Relaxed structures: amorphous Fe71Hf14Co9Si6

A learned potential made each cell by melting and quenching, and DFT then relaxed it at 0 K.

A cell of the glass, with its volume free (Co8Fe69Hf14Si6), relaxed in r2SCAN:
97
Lattice="10.845 0 0 0 10.845 0 0 0 10.845" pbc="T T T"
Hf 0.531 10.571 0.051
Co 6.306 5.578 0.289
Fe 8.631 9.905 0.345
Hf 1.333 7.203 0.55
Co 6.192 8.008 0.646
Hf 3.626 9.415 0.56
Fe 3.862 6.456 0.728
Fe 8.346 4.444 0.862
Fe 2.756 1.344 1.037
Fe 1.756 4.168 1.008
Fe 4.313 4.126 1.117
Fe 6.109 10.459 1.089
Si 10.316 3.432 1.314
Co 9.909 8.247 1.544
Fe 10.145 5.792 1.848
Fe 0.645 1.607 1.945
Hf 8.027 1.576 1.88
Fe 5.044 1.976 2.207
Fe 6.473 4.035 2.305
Fe 7.775 9.49 2.432
Fe 1.548 9.688 2.386
Fe 10.114 10.479 2.596
Si 2.877 5.403 2.724
Fe 5.127 6.128 2.691
Hf 7.669 6.667 2.682
Fe 3.226 7.818 2.676
Fe 5.402 8.78 2.774
Fe 3.728 10.771 2.913
Fe 2.86 2.805 2.986
Fe 8.756 3.953 3.291
Fe 6.104 0.224 3.563
Hf 0.69 4.142 3.684
Hf 0.828 7.258 3.689
Fe 10.036 1.99 3.841
Fe 9.277 8.359 3.948
Fe 1.499 0.795 4.01
Fe 4.642 4.118 4.022
Co 6.561 2.43 4.139
Fe 8.481 0.162 4.301
Fe 2.725 9.201 4.545
Fe 9.471 5.787 4.631
Fe 6.936 4.856 4.678
Fe 5.369 7.431 4.715
Fe 7.075 9.033 4.693
Fe 3.131 6.462 4.931
Fe 0.194 9.671 4.927
Hf 3.995 1.526 5.098
Fe 4.881 9.797 5.208
Co 8.166 2.63 5.633
Fe 1.276 2.557 5.747
Fe 2.956 4.153 5.751
Fe 10.025 3.873 5.93
Fe 7.785 6.952 5.928
Fe 0.942 5.574 6.051
Fe 10.225 7.485 6.098
Hf 10.165 0.987 6.247
Fe 1.634 8 6.314
Fe 8.78 9.466 6.251
Hf 6.754 0.503 6.449
Fe 1.963 10.62 6.446
Fe 5.679 3.163 6.465
Hf 5.275 5.78 6.595
Fe 3.961 8.282 6.75
Fe 7.694 4.495 6.994
Fe 6.397 8.545 7.22
Si 4.159 10.707 7.368
Fe 0.03 9.401 7.539
Fe 2.658 1.941 7.563
Co 9.619 5.641 7.637
Fe 2.771 6.234 7.574
Si 3.708 3.99 7.961
Fe 1.18 4.079 8.025
Fe 8.908 7.898 8.135
Fe 9.855 2.96 8.173
Fe 7.492 2.378 8.286
Fe 5.151 1.848 8.443
Co 0.562 6.818 8.433
Fe 0.695 0.923 8.461
Fe 7.188 6.405 8.543
Hf 8.974 10.743 8.719
Hf 2.248 8.889 8.795
Fe 5.745 4.411 9.049
Hf 4.792 7.253 9.271
Fe 5.178 9.979 9.28
Fe 2.914 0.545 9.438
Fe 8.208 4.438 9.411
Si 7.175 8.805 9.578
Fe 2.497 5.257 9.81
Fe 10.277 8.363 9.914
Co 7.026 0.709 9.987
Fe 3.425 2.941 10.027
Fe 10.623 4.951 10.093
Fe 0.972 2.594 10.187
Fe 9.25 2.225 10.319
Si 4.819 1.12 10.707
Fe 8.481 6.856 10.694
Fe 6.507 2.935 10.771

A cell of the glass, with its volume free (Co10Fe72Hf14Si6), relaxed in r2SCAN:
102
Lattice="11.0151 0 0 0 11.0151 0 0 0 11.0151" pbc="T T T"
Fe 10.095 1.5 0.038
Hf 5.307 7.452 0.022
Fe 3.083 8.959 0.169
Fe 0.699 10.113 0.218
Si 6.981 9.674 0.337
Fe 4.863 10.644 0.36
Si 2.676 0.524 0.526
Fe 10.571 3.91 0.537
Fe 6.752 5.307 0.573
Fe 4.673 1.882 1.018
Fe 9.058 10.597 1.104
Hf 4.237 4.583 1.194
Fe 8.07 7.655 1.211
Fe 1.125 7.839 1.212
Fe 2.234 2.806 1.514
Fe 6.709 2.873 1.492
Co 1.525 5.303 1.513
Fe 8.921 2.226 1.816
Co 10.162 6.389 1.763
Fe 6.541 0.413 2.077
Fe 8.474 4.866 2.089
Hf 0.467 0.882 2.164
Fe 2.314 9.652 2.288
Fe 5.207 9.198 2.374
Fe 6.239 6.698 2.533
Fe 3.718 0.541 2.824
Hf 3.405 7.171 2.872
Fe 7.53 9.317 2.904
Hf 10.515 9.137 3.031
Hf 10.917 3.776 3.112
Si 6.247 4.3 3.166
Fe 0.843 6.625 3.373
Fe 8.58 0.554 3.473
Fe 4.357 2.868 3.453
Fe 2.553 4.492 3.465
Si 8.568 7.348 3.631
Co 8.271 3.134 3.857
Fe 2.027 2.154 4.006
Fe 6.373 1.809 4.116
Fe 1.712 10.837 4.314
Co 7.513 5.572 4.427
Si 3.802 9.529 4.387
Fe 4.611 5.341 4.464
Fe 10.036 5.686 4.517
Fe 6.013 10.582 4.568
Co 1.721 8.424 4.709
Fe 10.488 1.261 4.885
Hf 5.968 7.785 4.981
Fe 3.866 0.836 5.261
Co 0.868 3.567 5.476
Fe 10.598 7.695 5.494
Hf 8.539 9.815 5.461
Co 9.367 3.843 5.649
Hf 1.985 5.805 5.656
Fe 3.528 3.284 5.783
Fe 0.18 9.972 5.876
Hf 6.484 3.921 5.998
Fe 8.308 1.748 6.248
Fe 3.578 7.799 6.255
Fe 1.454 1.254 6.375
Fe 2.617 10.029 6.544
Fe 5.782 1.36 6.634
Hf 8.403 6.579 6.591
Co 10.89 5.28 7.026
Fe 4.319 5.491 6.994
Fe 4.996 10.008 7.008
Fe 10.717 2.738 7.231
Fe 1.151 7.968 7.211
Fe 10.093 0.4 7.34
Fe 7.024 8.662 7.258
Fe 3.401 1.24 7.683
Fe 2.188 3.657 7.839
Fe 9.756 8.889 7.827
Fe 8.75 4.155 7.901
Fe 4.764 3.293 8.039
Fe 5.313 7.41 8.059
Fe 0.981 10.241 8.25
Hf 7.599 10.842 8.345
Fe 7.056 2.541 8.418
Fe 1.743 6.011 8.561
Co 10.169 6.748 8.672
Co 3.235 8.099 8.748
Fe 9.262 1.937 8.946
Hf 6.695 5.36 8.899
Fe 5.28 0.971 9.211
Fe 10.778 4.232 9.208
Fe 3.124 10.517 9.338
Fe 4.048 5.165 9.443
Fe 5.457 9.458 9.362
Hf 1.04 1.6 9.453
Fe 7.815 8.1 9.542
Fe 1.015 8.302 9.679
Fe 9.89 10.48 9.732
Fe 3.486 2.461 10.021
Fe 5.767 3.25 10.308
Fe 1.933 4.232 10.372
Fe 8.309 3.535 10.539
Fe 8.894 5.923 10.588
Fe 0.317 6.141 10.671
Fe 7.361 1.172 10.806
Fe 2.735 6.608 10.852
Si 9.982 8.278 10.959

A cell of the glass, with its volume free (Co8Fe70Hf14Si6), relaxed in r2SCAN:
98
Lattice="10.8696 0 0 0 10.8696 0 0 0 10.8696" pbc="T T T"
Fe 1.787 5.697 0.153
Co 3.028 7.615 0.224
Fe 9.193 3.09 0.311
Fe 6.046 4.374 0.421
Fe 6.926 0.252 0.647
Fe 5.06 6.515 0.63
Fe 0.767 3.426 0.678
Fe 7.456 7.093 0.772
Fe 5.152 1.974 0.931
Fe 10.819 1.107 1.144
Hf 3.366 3.815 1.061
Hf 9.571 9.256 1.114
Hf 10.184 5.97 1.245
Fe 4.372 10.689 1.304
Hf 1.735 9.775 1.591
Si 7.31 2.511 1.767
Fe 6.99 9.108 1.981
Fe 7.927 4.873 2.137
Fe 1.606 7.083 2.207
Fe 8.68 0.684 2.28
Hf 4.533 8.403 2.568
Fe 1.396 4.701 2.696
Fe 3.73 5.865 2.687
Fe 5.538 3.732 2.796
Fe 6.239 6.32 2.838
Co 4.188 1.793 3.041
Hf 9.84 3.122 2.979
Si 8.516 7.275 3.005
Hf 1.763 1.917 3.078
Fe 10.793 10.776 3.464
Fe 10.764 8.257 3.618
Si 3.387 10.522 3.608
Hf 6.219 0.285 3.76
Fe 8.617 9.521 3.859
Fe 10.384 5.846 3.968
Co 7.418 2.975 4.146
Fe 3.437 3.81 4.157
Fe 2.385 8.252 4.156
Fe 6.666 8.105 4.441
Fe 8.043 5.334 4.566
Fe 8.993 0.88 4.713
Co 5.641 4.982 4.709
Fe 2.295 5.84 4.804
Fe 4.52 6.921 4.835
Si 0.733 3.931 4.906
Fe 0.413 1.49 5.445
Fe 5.261 2.634 5.433
Fe 4.621 9.33 5.373
Fe 3.443 1.02 5.475
Fe 8.929 7.424 5.559
Fe 1.881 10.067 5.567
Fe 9.351 3.118 5.67
Fe 0.786 7.503 5.877
Fe 7.376 9.843 6.007
Fe 7.456 1.651 6.225
Fe 2.401 3.045 6.248
Hf 10.188 9.726 6.152
Fe 10.039 5.282 6.442
Fe 7.051 4.258 6.476
Si 5.495 0.399 6.667
Fe 6.266 6.892 6.67
Fe 3.176 7.674 6.678
Co 1.49 5.259 6.937
Hf 4.177 4.856 7.081
Co 0.258 3.168 7.318
Fe 9.703 0.987 7.446
Fe 3.597 9.977 7.471
Fe 3.826 1.908 7.69
Co 8.118 8.354 7.748
Fe 10.407 7.362 7.823
Fe 5.852 9.081 7.796
Hf 1.539 0.819 7.899
Fe 6.047 2.492 7.893
Fe 8.302 5.945 7.891
Fe 1.42 8.928 7.961
Fe 7.556 0.27 8.289
Hf 8.649 3.1 8.373
Fe 2.032 6.608 8.672
Fe 6.287 4.693 8.809
Fe 9.783 9.554 8.923
Fe 4.14 7.839 8.959
Fe 2.177 3.619 9.086
Hf 10.699 5.06 9.267
Fe 6.521 7.019 9.339
Hf 5.057 0.334 9.495
Co 0.122 2.194 9.64
Fe 4.478 3.087 9.644
Fe 4.042 5.465 9.671
Si 9.102 7.351 9.872
Fe 7.539 9.28 9.991
Fe 2.807 9.749 9.96
Fe 0.567 10.579 10.144
Fe 9.095 0.749 10.194
Fe 6.919 2.393 10.171
Fe 8.183 5.106 10.334
Fe 0.682 7.969 10.322
Fe 2.465 1.396 10.765
Fe 5.382 8.865 10.852

A cell of the glass, with its volume free (Co10Fe72Hf14Si6), relaxed in r2SCAN:
102
Lattice="11.0122 0 0 0 11.0122 0 0 0 11.0122" pbc="T T T"
Si 0.237 0.069 0.076
Co 6.073 4.375 0.073
Fe 9.615 8.135 0.061
Fe 4.952 0.885 0.24
Fe 0.859 7.192 0.218
Fe 7.282 8.4 0.214
Fe 10.134 4.209 0.414
Fe 2.376 1.46 0.495
Si 7.129 10.916 0.463
Fe 1.934 9.502 0.569
Hf 1.629 4.496 0.69
Si 5.533 6.585 0.676
Fe 7.996 6.04 0.81
Fe 3.142 7.081 0.796
Fe 6.804 2.439 0.979
Hf 4.954 9.213 1.157
Fe 9.416 10.267 1.272
Fe 3.96 4.859 1.526
Fe 10.247 6.267 1.716
Co 4.661 2.632 2.009
Fe 8.603 3.718 2.13
Fe 0.19 8.672 2.11
Hf 0.008 2.049 2.174
Fe 3.598 0.249 2.286
Si 8.784 8.137 2.285
Fe 5.947 0.634 2.423
Fe 8.376 1.137 2.408
Fe 6.345 4.923 2.389
Fe 7.395 9.874 2.637
Fe 1.309 10.776 2.575
Fe 6.499 7.516 2.701
Fe 1.448 6.712 2.814
Fe 2.85 8.799 2.913
Fe 2.609 2.294 3.171
Fe 4.25 6.633 3.156
Fe 8.363 6.064 3.311
Fe 10.545 4.673 3.539
Fe 6.86 2.712 3.624
Fe 5.24 9.696 3.691
Fe 4.701 4.056 3.885
Fe 2.395 4.792 3.869
Fe 10.201 7.492 4.026
Hf 9.838 10.408 4.06
Fe 9.403 2.388 4.255
Fe 4.918 1.525 4.353
Fe 7.35 0.448 4.644
Fe 0.805 0.951 4.737
Fe 6.293 5.966 4.706
Fe 1.047 8.933 4.652
Fe 8.066 4.358 4.855
Hf 3.076 10.771 4.854
Fe 0.874 3.19 4.96
Fe 2.617 7.169 5.07
Hf 7.592 8.414 5.091
Fe 0.491 6.096 5.259
Fe 4.847 7.905 5.313
Fe 3.39 2.95 5.507
Fe 4.158 5.482 5.767
Co 9.031 6.296 5.767
Co 5.683 10.216 5.822
Fe 5.926 3.866 6.106
Fe 9.969 1.27 6.222
Fe 7.796 2.385 6.204
Fe 10.1 3.968 6.33
Fe 10.188 8.523 6.318
Fe 0.762 10.489 6.734
Hf 5.373 1.31 6.982
Hf 1.89 4.764 6.984
Fe 1.471 7.801 7.043
Fe 2.541 1.418 7.106
Fe 6.056 6.228 7.284
Hf 8.097 10.741 7.319
Co 3.714 7.07 7.517
Fe 5.934 8.71 7.459
Co 0.508 2.302 7.62
Fe 10.574 6.321 7.561
Hf 3.476 9.696 7.572
Fe 8.388 5.045 7.742
Co 4.243 3.463 7.794
Fe 9.01 2.594 8.274
Hf 8.29 7.835 8.327
Si 6.375 3.966 8.593
Fe 10.355 0.467 8.66
Co 10.767 4.208 8.892
Fe 3.978 1.292 9.142
Fe 2.263 3.163 9.146
Hf 0.151 8.892 9.054
Fe 1.704 0.435 9.183
Fe 1.36 6.094 9.219
Co 6.062 10.249 9.39
Fe 6.585 1.702 9.52
Hf 4.012 5.503 9.548
Fe 6.902 6.145 9.648
Fe 5.174 8.001 9.618
Fe 2.688 8.157 9.626
Fe 8.694 10.124 9.831
Fe 9.822 6.114 9.917
Co 8.216 4.062 10.101
Si 3.66 10.266 10.14
Fe 0.419 2.355 10.274
Fe 4.158 3.116 10.683
Hf 9.042 1.677 10.807
